Relaxed structures from a DFT study of Ba on Ta's site in Ta2O5 (C2/c)

They can include metastable forms and reference structures, such as a clean host or a free molecule. Learned potentials proposed many of the starting structures, and made any amorphous part.

A periodic cell (BaO120Ta47, charge +1, atomic moments summing to 1.7 μB), relaxed in r2SCAN:
168
Lattice="-12.8228 0 -0.0563 -3.7247 7.3006 -10.7666 -3.7247 -7.3006 -10.7666" pbc="T T T"
O -7.98 0.322 -20.137
O -10.643 -0.381 -19.515
O -13.119 0.296 -19.069
O -16.008 -0.273 -18.735
O -12.105 -2.093 -18.187
O -18.499 0.362 -18.052
Ta -16.767 1.243 -17.714
Ta -10.248 -1.191 -17.61
O -14.911 1.948 -17.569
Ta -6.684 -1.161 -17.458
O -8.475 -0.5 -17.483
Ta -13.152 1.303 -17.523
O -17.649 -2.084 -16.885
O -11.245 0.362 -16.899
O -17.701 2.845 -16.832
O -13.777 -0.242 -16.456
O -7.317 -2.693 -16.294
O -7.337 2.215 -16.266
O -16.638 0.319 -16.053
O -10.213 2.735 -16.052
O -10.258 -2.154 -16.025
O -12.716 2.064 -15.562
O -12.755 -2.737 -15.499
O -6.332 -0.351 -15.441
Ta -17.279 -1.167 -14.979
Ta -10.865 1.198 -15.003
Ta -10.878 -3.648 -14.908
Ta -13.746 -1.14 -14.877
O -9.092 0.493 -14.854
Ta -17.178 3.6 -14.883
O -9.108 -4.328 -14.792
O -15.504 -1.907 -14.829
O -15.456 2.883 -14.823
Ta -13.665 3.623 -14.808
Ta -7.306 -3.628 -14.728
Ta -7.327 1.19 -14.717
O -11.889 -0.322 -14.223
O -11.865 4.488 -14.223
O -5.464 -2.779 -14.121
O -5.454 2.108 -14.141
O -14.389 5.108 -13.752
O -14.401 0.333 -13.705
O -7.986 -2.127 -13.616
O -7.97 2.708 -13.605
O -14.444 -4.61 -13.498
O -17.295 -0.269 -13.359
O -10.866 2.129 -13.394
O -17.27 4.621 -13.351
O -17.264 -5.145 -13.335
O -10.903 -2.65 -13.35
O -13.378 -1.906 -12.927
O -6.965 0.374 -12.783
O -13.361 2.767 -12.836
O -6.99 5.265 -12.755
O -6.98 -4.497 -12.747
Ta -11.462 -1.097 -12.264
Ta -11.481 3.601 -12.251
Ta -11.602 -6.126 -12.243
Ta -5.154 -3.627 -12.203
Ta -14.239 -3.335 -12.174
Ta -5.116 1.25 -12.202
O -16.166 1.939 -12.159
O -9.743 4.371 -12.156
Ta -5.12 6.118 -12.166
O -9.857 -5.308 -12.119
O -9.717 -0.413 -12.122
Ta -14.377 1.251 -12.11
Ta -14.358 5.878 -12.07
O -16.13 -3.08 -12.024
Ta -7.95 -1.182 -12.043
Ta -7.969 3.671 -12.034
Ta -8.083 -5.964 -11.94
O -12.518 5.128 -11.589
O -12.767 -4.549 -11.454
O -12.558 0.376 -11.519
O -6.152 2.789 -11.463
O -6.143 -2.072 -11.448
O -15.044 -0.3 -10.996
O -15.114 4.422 -11.03
O -8.687 -2.649 -10.942
O -8.674 2.18 -10.916
O -8.7 7.056 -10.942
O -11.659 -2.155 -10.763
O -5.126 -4.679 -10.661
O -11.525 2.682 -10.652
O -11.585 -7.012 -10.642
Ba -15.23 -5.873 -10.577
O -5.152 0.314 -10.614
O -5.149 5.119 -10.626
O -14.166 -2.846 -10.154
O -13.989 6.664 -10.238
O -7.74 -5.15 -10.12
O -7.652 -0.315 -10.083
O -14.063 2.058 -10.116
O -7.664 4.527 -10.095
Ta -5.852 -6.212 -9.518
O -10.466 -4.317 -9.468
Ta -12.246 -3.652 -9.516
Ta -5.847 -1.158 -9.493
Ta -12.236 1.221 -9.528
Ta -5.838 3.636 -9.5
O -10.48 5.33 -9.504
Ta -12.302 6.062 -9.531
Ta -8.699 -3.592 -9.355
O -4.053 -1.83 -9.438
Ta -15.086 -1.165 -9.378
O -10.463 0.48 -9.449
O -4.064 2.9 -9.397
Ta -15.119 3.589 -9.359
Ta -8.748 6.055 -9.369
Ta -8.704 1.22 -9.345
O -3.478 -4.015 -8.972
O -6.838 -2.735 -8.783
O -13.261 -0.351 -8.793
O -6.851 2.099 -8.753
O -13.246 4.46 -8.796
O -13.227 -5.091 -8.737
O -9.363 -2.085 -8.262
O -2.942 0.29 -8.204
O -9.373 2.693 -8.215
O -2.919 5.124 -8.243
O -5.843 -5.107 -7.959
O -3.159 -4.749 -8.014
O -12.219 -2.621 -7.991
O -5.82 -0.242 -7.902
O -12.232 2.143 -7.946
O -5.832 4.59 -7.931
O -8.357 -4.46 -7.439
O -14.78 -2.129 -7.449
O -8.332 0.372 -7.392
O -14.756 2.757 -7.428
Ta -6.47 -3.651 -6.889
Ta -12.924 3.685 -6.858
Ta -12.871 -1.171 -6.837
Ta -6.506 1.27 -6.81
O -11.151 4.386 -6.761
O -4.683 -2.906 -6.72
Ta -9.331 -1.175 -6.658
O -11.124 -0.465 -6.71
O -4.72 1.951 -6.698
Ta -9.379 3.682 -6.652
Ta -2.954 1.234 -6.604
Ta -2.914 -3.391 -6.237
O -7.503 -2.052 -6.09
O -13.926 0.342 -6.102
O -7.532 2.797 -6.063
O -10.002 -2.726 -5.616
O -3.595 -0.289 -5.505
O -10.049 2.202 -5.489
O -12.927 -2.178 -5.284
O -12.915 2.712 -5.276
O -6.506 0.296 -5.236
O -9.025 -0.326 -4.704
O -2.597 2.09 -4.684
O -2.613 -2.704 -4.538
Ta -7.148 -1.247 -4.176
Ta -13.561 1.23 -4.17
O -11.808 0.498 -4.056
O -5.376 -1.906 -4.01
Ta -10.029 1.201 -3.944
Ta -3.666 -1.037 -3.8
O -8.219 2.124 -3.374
O -1.78 -0.306 -3.332
O -4.367 0.412 -2.838
O -7.208 -0.273 -2.572
O -9.738 0.329 -1.989
O -12.407 -0.538 -1.356
O -2.483 0.343 -0.698

A periodic cell (BaO120Ta47, charge -2, atomic moments summing to 0.9 μB), relaxed in r2SCAN:
168
Lattice="-12.8228 0 -0.0563 -3.7247 7.3006 -10.7666 -3.7247 -7.3006 -10.7666" pbc="T T T"
O -8.209 0.124 -20.135
O -10.728 -0.344 -19.488
O -13.188 0.254 -19.031
O -16.012 -0.287 -18.733
O -12.1 -2.108 -18.184
O -18.483 0.35 -18.026
Ta -10.241 -1.184 -17.622
Ta -16.711 1.241 -17.631
O -8.469 -0.508 -17.459
Ta -13.126 1.254 -17.481
O -14.883 1.924 -17.476
Ta -6.671 -1.174 -17.429
O -17.657 -2.099 -16.88
O -11.255 0.349 -16.885
O -17.68 2.816 -16.848
O -13.753 -0.279 -16.372
O -7.333 -2.704 -16.294
O -7.353 2.181 -16.272
O -10.266 -2.169 -16.047
O -16.628 0.282 -16.014
O -10.242 2.708 -16.032
O -12.757 -2.791 -15.513
O -12.742 2.06 -15.517
O -6.338 -0.361 -15.432
Ta -10.888 1.193 -14.965
Ta -10.887 -3.666 -14.925
O -15.531 -1.942 -14.855
Ta -17.304 -1.21 -14.948
Ta -17.311 3.654 -14.914
O -9.115 -4.36 -14.822
Ta -13.759 -1.22 -14.802
O -9.114 0.484 -14.836
O -15.542 2.922 -14.837
Ta -13.757 3.601 -14.783
Ta -7.327 -3.646 -14.724
Ta -7.343 1.196 -14.727
O -11.912 -0.343 -14.22
O -11.889 4.477 -14.213
O -5.514 -2.768 -14.132
O -5.495 2.096 -14.129
O -14.337 -4.415 -13.812
O -14.434 0.271 -13.657
O -14.389 5.099 -13.697
O -8.027 -2.146 -13.617
O -8.002 2.696 -13.598
O -17.381 -5.095 -13.413
O -10.887 -2.69 -13.36
O -17.313 -0.27 -13.359
O -10.883 2.118 -13.369
O -17.302 4.632 -13.349
O -13.375 -2.021 -12.896
O -7.023 -4.497 -12.759
O -6.993 0.348 -12.768
O -13.398 2.742 -12.834
O -7.001 5.236 -12.755
Ta -11.55 -1.165 -12.27
Ta -11.612 -6.075 -12.219
O -9.844 -5.341 -12.158
Ta -5.15 -3.634 -12.18
O -16.253 -2.779 -12.173
Ta -5.151 1.233 -12.202
Ta -11.534 3.618 -12.249
O -9.773 4.357 -12.152
Ta -5.147 6.135 -12.164
Ta -14.456 -3.47 -12.109
O -9.78 -0.46 -12.148
Ta -14.414 1.222 -12.079
O -16.196 1.924 -12.149
Ta -14.387 6.026 -12.081
Ta -8.066 -6.036 -12.047
O -15.205 -5.191 -12.033
Ta -8.015 -1.193 -12.046
Ta -7.997 3.677 -12.037
O -12.525 5.134 -11.59
O -12.65 -4.532 -11.46
O -12.581 0.358 -11.512
O -6.176 2.768 -11.456
O -6.193 -2.103 -11.444
O -15.112 4.475 -11.035
O -8.711 -2.667 -10.927
O -15.059 -0.301 -10.941
O -8.688 2.164 -10.922
O -8.721 7.039 -10.942
O -11.558 -7.036 -10.655
O -11.631 -2.133 -10.712
O -11.554 2.673 -10.661
O -5.177 5.088 -10.655
O -5.078 -4.661 -10.635
O -5.162 0.276 -10.625
O -13.943 6.644 -10.26
O -14.201 -2.901 -10.16
O -7.76 -5.178 -10.144
O -7.671 -0.337 -10.094
O -14.079 2.068 -10.122
O -7.678 4.518 -10.094
Ba -15.269 -5.954 -9.769
Ta -5.919 -6.147 -9.51
O -10.461 -4.346 -9.465
Ta -12.23 -3.666 -9.542
Ta -5.847 -1.215 -9.515
Ta -12.244 1.197 -9.542
Ta -5.838 3.623 -9.512
O -10.47 5.287 -9.493
Ta -12.262 6.049 -9.533
Ta -8.693 -3.64 -9.354
O -4.072 -1.913 -9.422
O -10.469 0.474 -9.449
Ta -8.703 1.202 -9.356
O -4.061 2.918 -9.398
Ta -15.103 3.63 -9.404
Ta -8.744 6.059 -9.374
Ta -15.119 -1.228 -9.342
O -6.854 -2.763 -8.776
O -13.272 -0.344 -8.82
O -6.856 2.084 -8.771
O -13.246 4.459 -8.807
O -13.077 -5.108 -8.657
O -9.377 -2.125 -8.256
O -3.177 -4.266 -8.18
O -2.972 0.277 -8.219
O -9.371 2.693 -8.247
O -2.908 5.146 -8.239
O -12.219 -2.609 -8.017
O -12.245 2.137 -7.96
O -5.837 4.614 -7.96
O -5.85 -5.11 -7.931
O -5.834 -0.262 -7.939
O -8.381 -4.509 -7.437
O -14.731 -2.022 -7.417
O -8.342 0.351 -7.406
O -14.761 2.765 -7.433
Ta -12.931 3.664 -6.864
Ta -6.465 -3.628 -6.845
Ta -12.896 -1.186 -6.85
Ta -6.518 1.228 -6.819
O -11.15 4.365 -6.771
Ta -9.356 -1.205 -6.664
O -11.125 -0.462 -6.728
O -4.738 1.945 -6.734
Ta -9.374 3.671 -6.679
Ta -2.964 -3.574 -6.591
O -4.776 -2.834 -6.596
Ta -2.968 1.242 -6.633
O -7.535 -2.078 -6.094
O -13.93 0.363 -6.113
O -7.525 2.776 -6.094
O -10.036 -2.724 -5.586
O -10.024 2.13 -5.584
O -3.61 -0.266 -5.522
O -12.901 -2.151 -5.28
O -6.505 0.261 -5.257
O -12.915 2.701 -5.29
O -9.017 -0.348 -4.72
O -2.618 2.091 -4.709
O -2.584 -2.729 -4.592
Ta -13.591 1.199 -4.186
Ta -7.178 -1.259 -4.139
O -5.396 -1.931 -4.009
O -11.808 0.529 -4.027
Ta -10.014 1.203 -3.993
Ta -3.628 -1.209 -3.927
O -8.187 2.085 -3.417
O -1.775 -0.325 -3.348
O -4.311 0.306 -2.86
O -7.195 -0.272 -2.581
O -9.685 0.328 -2.067
O -12.444 -0.526 -1.334
O -2.515 0.354 -0.721

A periodic cell (BaO120Ta47, atomic moments summing to 0.9 μB), relaxed in r2SCAN:
168
Lattice="-12.8228 0 -0.0563 -3.7247 7.3006 -10.7666 -3.7247 -7.3006 -10.7666" pbc="T T T"
O -8.059 0.256 -20.195
O -10.68 -0.372 -19.524
O -13.149 0.289 -19.081
O -15.986 -0.275 -18.761
O -12.12 -2.098 -18.203
O -18.453 0.286 -18.051
Ta -16.746 1.222 -17.711
Ta -10.252 -1.184 -17.634
O -14.907 1.945 -17.562
Ta -6.69 -1.183 -17.457
O -8.48 -0.496 -17.497
Ta -13.152 1.289 -17.532
O -17.665 -2.105 -16.881
O -11.268 0.355 -16.909
O -17.698 2.816 -16.88
O -13.794 -0.261 -16.468
O -7.338 -2.707 -16.299
O -7.381 2.24 -16.205
O -10.267 -2.167 -16.057
O -16.633 0.3 -16.05
O -10.254 2.725 -16.066
O -12.755 2.063 -15.562
O -12.765 -2.744 -15.514
O -6.343 -0.362 -15.444
Ta -17.301 -1.179 -14.98
Ta -10.893 1.202 -15.006
Ta -17.275 3.618 -14.952
Ta -10.895 -3.647 -14.933
Ta -13.767 -1.148 -14.886
O -9.13 0.479 -14.858
O -15.526 2.909 -14.864
O -9.123 -4.334 -14.806
O -15.521 -1.92 -14.837
Ta -13.738 3.617 -14.816
Ta -7.325 -3.638 -14.731
Ta -7.357 1.181 -14.717
O -11.914 -0.329 -14.24
O -11.895 4.487 -14.239
O -5.478 -2.786 -14.125
O -5.491 2.104 -14.147
O -14.424 0.327 -13.719
O -14.405 5.109 -13.741
O -7.998 -2.132 -13.625
O -8.018 2.677 -13.586
O -14.45 -4.607 -13.53
O -17.29 -5.155 -13.353
O -10.914 -2.649 -13.377
O -17.307 -0.274 -13.363
O -10.897 2.129 -13.398
O -17.314 4.63 -13.405
O -13.392 -1.92 -12.937
O -13.397 2.768 -12.855
O -6.991 -4.513 -12.765
O -6.976 0.36 -12.778
O -6.998 5.23 -12.807
Ta -11.608 -6.116 -12.26
Ta -11.476 -1.097 -12.282
Ta -11.519 3.622 -12.275
O -9.858 -5.335 -12.165
Ta -5.167 -3.645 -12.206
Ta -14.253 -3.353 -12.189
Ta -5.138 1.249 -12.217
O -16.185 1.942 -12.173
O -9.773 4.377 -12.178
Ta -5.145 6.115 -12.2
O -9.73 -0.415 -12.137
Ta -14.4 1.249 -12.12
Ta -14.392 5.947 -12.081
Ta -8.079 -6.033 -12.021
O -16.142 -3.092 -12.044
Ta -7.966 -1.189 -12.047
Ta -7.999 3.677 -12.046
O -12.547 5.143 -11.598
O -12.778 -4.558 -11.469
O -6.155 -2.085 -11.46
O -12.571 0.376 -11.543
O -6.177 2.782 -11.472
O -8.704 -2.659 -10.963
O -15.056 -0.3 -11.008
O -15.127 4.458 -11.036
O -8.722 7.038 -10.961
O -8.698 2.183 -10.921
O -11.655 -2.158 -10.786
O -11.58 -7.019 -10.668
O -5.127 -4.677 -10.659
O -11.551 2.69 -10.68
O -5.172 5.102 -10.669
O -5.168 0.309 -10.63
Ba -15.311 -5.79 -10.422
O -14.002 6.708 -10.258
O -7.759 -5.169 -10.161
O -14.163 -2.842 -10.171
O -7.662 -0.324 -10.098
O -14.08 2.063 -10.139
O -7.683 4.525 -10.11
Ta -12.244 1.225 -9.555
Ta -12.318 6.065 -9.562
Ta -5.891 -6.196 -9.53
O -10.477 -4.326 -9.499
Ta -12.256 -3.649 -9.526
O -4.059 -1.838 -9.458
Ta -5.844 -1.176 -9.51
O -10.475 0.478 -9.473
Ta -5.848 3.629 -9.524
O -10.501 5.319 -9.521
Ta -8.704 -3.627 -9.391
Ta -15.096 -1.167 -9.386
Ta -8.712 1.213 -9.362
O -4.077 2.902 -9.413
Ta -15.124 3.603 -9.389
Ta -8.769 6.048 -9.383
O -6.853 -2.744 -8.803
O -13.267 -0.334 -8.833
O -6.865 2.094 -8.774
O -13.269 4.471 -8.814
O -13.209 -5.095 -8.737
O -3.291 -3.918 -8.581
O -9.377 -2.106 -8.286
O -2.956 0.303 -8.233
O -9.388 2.682 -8.228
O -2.944 5.112 -8.248
O -5.854 -5.109 -7.966
O -12.21 -2.605 -8.017
O -12.242 2.15 -7.971
O -5.849 4.603 -7.963
O -3.127 -5.057 -7.885
O -5.826 -0.25 -7.923
O -8.379 -4.475 -7.464
O -14.729 -2.054 -7.443
O -8.341 0.361 -7.412
O -14.764 2.764 -7.444
Ta -6.502 -3.645 -6.896
Ta -12.899 -1.162 -6.851
Ta -12.934 3.678 -6.87
Ta -6.524 1.252 -6.825
O -11.161 4.385 -6.776
O -4.751 -2.888 -6.679
Ta -9.363 -1.188 -6.693
O -11.129 -0.448 -6.746
O -4.742 1.961 -6.726
Ta -9.39 3.682 -6.673
Ta -2.976 1.25 -6.632
Ta -2.957 -3.515 -6.511
O -7.53 -2.059 -6.109
O -13.941 0.36 -6.125
O -7.546 2.787 -6.085
O -10.028 -2.718 -5.621
O -3.627 -0.264 -5.541
O -10.062 2.202 -5.511
O -12.909 -2.163 -5.307
O -6.52 0.29 -5.253
O -12.923 2.707 -5.293
O -2.621 -2.73 -4.725
O -9.037 -0.328 -4.723
O -2.611 2.092 -4.704
Ta -7.184 -1.257 -4.187
Ta -13.586 1.215 -4.185
O -11.822 0.499 -4.078
O -5.403 -1.919 -4.045
Ta -10.044 1.197 -3.97
Ta -3.651 -1.151 -3.914
O -1.791 -0.324 -3.379
O -8.224 2.123 -3.397
O -4.338 0.33 -2.876
O -7.232 -0.28 -2.591
O -9.748 0.339 -2.019
O -12.441 -0.509 -1.372
O -2.513 0.335 -0.735

A periodic cell (BaO50Ta19, charge -3), relaxed in r2SCAN:
70
Lattice="6.4114 -7.3006 0.0282 -7.7548 -2.4335 5.341 -5.068 -7.3006 -5.3974" pbc="T T T"
O 0.313 -14.639 -4.68
Ta -0.999 -13.389 -4.206
Ta -3.643 -10.917 -3.894
Ba -4.097 -6.285 -3.836
O -1.727 -10.105 -3.372
O -1.888 -14.91 -3.281
O 2.111 -11.391 -2.811
O -4.249 -9.38 -2.821
O -0.625 -12.506 -2.583
O -7.153 -9.961 -2.542
O -0.792 -7.573 -2.499
O -3.195 -11.788 -2.055
O 3.168 -9.228 -1.821
O -3.248 -7.051 -1.616
O -6.072 -12.572 -1.354
Ta -1.403 -11.027 -1.424
Ta -7.856 -8.467 -1.403
O -6.031 -7.801 -1.352
Ta -1.527 -6.085 -1.359
Ta 1.995 -6.015 -1.345
Ta -4.327 -13.448 -1.22
O 0.305 -10.183 -1.21
O 0.243 -5.314 -1.218
Ta 2.12 -10.841 -1.141
Ta -4.292 -8.59 -1.118
O -8.786 -11.882 -0.756
O 3.727 -6.837 -0.805
O -5.023 -14.927 -0.568
O -2.431 -14.251 -0.626
O -2.415 -9.467 -0.612
O -2.524 -4.549 -0.607
O 1.4 -7.57 -0.158
O -4.972 -5.145 -0.157
O 1.459 -2.722 -0.119
O -4.916 -10.082 -0.045
O -1.41 -11.949 0.15
O -7.768 -9.454 0.138
O -1.412 -2.364 0.08
O -7.806 -14.36 0.157
O -1.401 -7.05 0.261
O -10.166 -10.259 0.533
O -3.94 -12.542 0.711
O 2.369 -5.196 0.666
O -3.972 -7.708 0.791
O -3.919 -2.707 0.796
O -6.716 -11.678 1.321
Ta -8.523 -10.955 1.262
Ta -2.086 -8.578 1.295
Ta -2.123 -3.674 1.319
O -0.322 -9.279 1.445
O -6.742 -6.787 1.406
Ta -8.555 -6.071 1.391
Ta -4.974 -6.096 1.432
O -0.327 -4.346 1.446
Ta 1.4 -8.439 1.468
Ta -4.952 -11.054 1.569
O -3.086 -5.259 2.018
O -3.131 -10.065 2.106
O -9.425 -7.572 2.166
O 0.786 -6.881 2.434
O -5.767 -9.442 2.454
O -5.551 -4.59 2.513
O -2.115 -7.618 2.879
O -8.531 -4.993 2.854
O -4.66 -6.939 3.375
O -4.593 -2.06 3.388
O -0.904 -10.232 4.004
Ta -2.706 -6.089 3.965
Ta -5.565 -3.628 4.126
Ta -2.755 -10.748 4.185

A periodic cell (BaO120Ta47, charge -3), relaxed in r2SCAN:
168
Lattice="-12.8228 0 -0.0563 -3.7247 7.3006 -10.7666 -3.7247 -7.3006 -10.7666" pbc="T T T"
O -8.527 -0.033 -20.866
Ba -19.314 0.985 -20.101
O -10.755 -0.319 -19.493
O -13.208 0.227 -18.994
O -16.017 -0.262 -18.706
O -12.084 -2.099 -18.181
O -18.435 0.315 -17.821
Ta -10.239 -1.186 -17.635
O -8.438 -0.484 -17.578
Ta -16.694 1.273 -17.566
Ta -13.116 1.206 -17.433
O -14.859 1.924 -17.429
Ta -6.674 -1.226 -17.324
O -11.24 0.335 -16.871
O -17.651 -2.114 -16.819
O -17.648 2.842 -16.815
O -7.374 -2.721 -16.279
O -13.728 -0.291 -16.297
O -7.313 2.165 -16.289
O -10.23 -2.164 -16.064
O -10.22 2.659 -16.073
O -16.59 0.287 -15.942
O -12.73 -2.793 -15.507
O -12.718 2.067 -15.494
O -6.347 -0.378 -15.358
Ta -10.894 -3.657 -14.913
Ta -17.279 -1.202 -14.918
Ta -10.885 1.178 -14.929
O -9.117 -4.369 -14.814
O -15.523 -1.961 -14.814
O -9.09 0.494 -14.832
O -15.543 2.954 -14.784
Ta -13.754 3.602 -14.758
Ta -17.314 3.728 -14.815
Ta -7.344 -3.663 -14.679
Ta -13.746 -1.26 -14.712
Ta -7.33 1.223 -14.706
O -11.905 -0.336 -14.199
O -11.869 4.473 -14.199
O -5.522 -2.777 -14.11
O -5.487 2.115 -14.095
O -14.34 -4.46 -13.802
O -14.34 5.104 -13.672
O -8.038 -2.138 -13.609
O -14.444 0.273 -13.621
O -7.994 2.729 -13.601
O -17.345 -5.104 -13.356
O -10.876 -2.69 -13.356
O -10.862 2.136 -13.36
O -17.314 -0.286 -13.309
O -17.325 4.713 -13.296
O -7.076 -4.489 -12.77
O -13.356 -2.024 -12.839
O -7.01 0.359 -12.753
O -13.388 2.742 -12.808
O -7.012 5.279 -12.713
Ta -11.646 -6.079 -12.209
O -9.929 -5.257 -12.174
Ta -5.15 -3.586 -12.187
O -16.253 -2.821 -12.161
Ta -11.615 -1.221 -12.206
Ta -5.159 1.223 -12.181
Ta -11.536 3.631 -12.225
Ta -8.175 -6.012 -12.135
Ta -14.513 -3.719 -12.06
O -9.811 -0.473 -12.148
Ta -14.426 1.233 -12.052
O -16.209 1.941 -12.122
O -9.769 4.365 -12.134
Ta -14.384 6.074 -12.075
Ta -8.059 -1.173 -12.038
Ta -7.987 3.7 -12.025
Ta -5.156 6.278 -11.982
O -12.52 5.144 -11.56
O -12.623 -4.523 -11.452
O -12.597 0.356 -11.468
O -15.207 -5.2 -11.423
O -6.202 -2.075 -11.441
O -6.216 2.731 -11.441
O -15.112 4.538 -10.985
O -8.715 -2.67 -10.91
O -15.084 -0.258 -10.9
O -8.702 2.172 -10.916
O -8.803 7.071 -10.941
O -5.167 4.936 -10.716
O -11.531 -7.027 -10.642
O -5.194 -4.616 -10.638
O -11.575 -2.151 -10.645
O -5.174 0.285 -10.593
O -11.547 2.675 -10.645
O -13.918 6.737 -10.277
O -7.829 -5.193 -10.154
O -14.123 -2.796 -10.127
O -7.687 -0.339 -10.084
O -14.076 2.105 -10.097
O -7.684 4.532 -10.088
Ta -6.112 -6.082 -9.631
Ta -12.32 -3.691 -9.501
Ta -5.86 -1.23 -9.51
Ta -12.245 1.201 -9.522
Ta -5.825 3.591 -9.507
O -10.489 5.29 -9.473
Ta -12.269 6.086 -9.509
O -10.509 -4.345 -9.428
O -4.074 -1.895 -9.416
O -10.473 0.48 -9.428
Ta -8.707 1.21 -9.353
Ta -15.088 3.659 -9.372
Ta -8.767 6.067 -9.39
Ta -8.774 -3.61 -9.319
Ta -15.105 -1.247 -9.342
O -4.039 2.925 -9.342
O -6.855 -2.792 -8.779
O -13.263 -0.325 -8.786
O -6.855 2.065 -8.765
O -13.247 4.493 -8.777
O -13.147 -5.147 -8.63
O -9.361 2.716 -8.257
O -2.993 -4.159 -8.225
O -9.372 -2.13 -8.219
O -2.956 0.289 -8.194
O -2.884 5.224 -8.222
O -5.762 -5.181 -8.019
O -12.249 -2.634 -7.97
O -5.838 4.622 -7.978
O -5.846 -0.279 -7.93
O -12.241 2.151 -7.939
O -8.348 -4.562 -7.455
O -14.733 -1.96 -7.356
O -8.345 0.35 -7.398
O -14.76 2.795 -7.406
Ta -6.466 -3.667 -6.871
Ta -12.898 -1.179 -6.818
Ta -6.514 1.223 -6.812
Ta -12.916 3.658 -6.83
O -11.11 -0.468 -6.721
O -4.733 1.932 -6.714
Ta -9.361 3.676 -6.677
O -11.139 4.374 -6.748
Ta -2.922 -3.561 -6.576
O -4.764 -2.898 -6.634
Ta -9.346 -1.185 -6.606
Ta -2.954 1.238 -6.619
O -7.508 -2.121 -6.096
O -13.915 0.385 -6.082
O -7.511 2.779 -6.101
O -10.031 -2.729 -5.568
O -10.011 2.122 -5.629
O -3.576 -0.268 -5.496
O -6.499 0.248 -5.257
O -12.911 2.712 -5.254
O -12.896 -2.121 -5.234
O -8.999 -0.354 -4.719
O -2.607 2.103 -4.674
O -2.583 -2.726 -4.574
Ta -7.169 -1.263 -4.127
O -11.809 0.528 -4.053
Ta -13.594 1.198 -4.139
O -5.379 -1.936 -4.007
Ta -10.038 1.269 -3.992
Ta -3.614 -1.199 -3.887
O -8.17 2.086 -3.434
O -1.797 -0.295 -3.281
O -4.433 0.337 -2.937
O -7.196 -0.281 -2.568
O -9.7 0.36 -2.085
O -12.413 -0.507 -1.444
O -2.728 0.433 -0.874

A periodic cell (BaO50Ta19, charge -3), relaxed in r2SCAN:
70
Lattice="6.4114 -7.3006 0.0282 -7.7548 -2.4335 5.341 -5.068 -7.3006 -5.3974" pbc="T T T"
O -5.955 -7.254 -4.196
Ta -0.875 -13.384 -4.136
Ta -3.613 -10.919 -3.959
Ba -3.875 -6.113 -4.046
O -1.703 -10.078 -3.41
O -1.911 -14.883 -3.273
O -4.221 -9.351 -2.875
O 2.02 -11.4 -2.815
O -7.142 -9.916 -2.569
O -0.655 -12.43 -2.522
O -0.777 -7.539 -2.541
O -3.204 -11.716 -2.085
O 3.188 -9.247 -1.924
O -3.228 -6.963 -1.697
Ta -1.394 -10.946 -1.461
O -6.069 -12.445 -1.437
Ta -7.839 -8.441 -1.44
Ta -1.477 -6.03 -1.397
Ta -4.344 -13.35 -1.32
O -6.041 -7.762 -1.325
Ta 2.098 -6.016 -1.305
O 0.333 -5.343 -1.276
Ta 2.116 -10.808 -1.173
O 0.312 -10.11 -1.213
Ta -4.27 -8.504 -1.222
O -5.165 -14.823 -0.811
O -8.771 -11.877 -0.815
O -2.411 -9.376 -0.67
O 3.899 -6.876 -0.74
O -2.478 -14.23 -0.648
O -2.468 -4.479 -0.65
O 1.478 -7.585 -0.198
O -4.935 -5.105 -0.172
O 1.472 -2.724 -0.183
O -4.894 -10.019 -0.124
O -7.769 -14.342 0.148
O -1.425 -11.866 0.127
O -7.775 -9.423 0.112
O -1.426 -2.215 0.08
O -1.361 -7.005 0.21
O -10.137 -10.301 0.489
O 2.4 -5.173 0.639
O -3.961 -12.541 0.659
O -3.944 -7.659 0.732
O -3.91 -2.679 0.774
Ta -8.492 -10.936 1.232
Ta -2.069 -8.531 1.229
O -6.69 -11.656 1.255
O -6.715 -6.756 1.323
Ta -8.511 -6.056 1.269
Ta -2.126 -3.624 1.286
O -0.313 -9.234 1.447
Ta -4.934 -6.076 1.403
O -0.323 -4.283 1.356
Ta -4.939 -10.989 1.465
Ta 1.42 -8.394 1.459
O -3.101 -10.044 2.012
O -3.075 -5.206 1.978
O -9.345 -7.515 2.144
O 0.805 -6.779 2.328
O -5.676 -9.425 2.465
O -5.571 -4.577 2.478
O -2.126 -7.559 2.802
O -8.481 -4.983 2.773
O -4.609 -6.928 3.346
O -4.606 -2.038 3.37
Ta -2.733 -10.831 4.002
Ta -2.659 -6.073 3.955
O -0.922 -10.196 4.089
Ta -5.561 -3.63 4.089
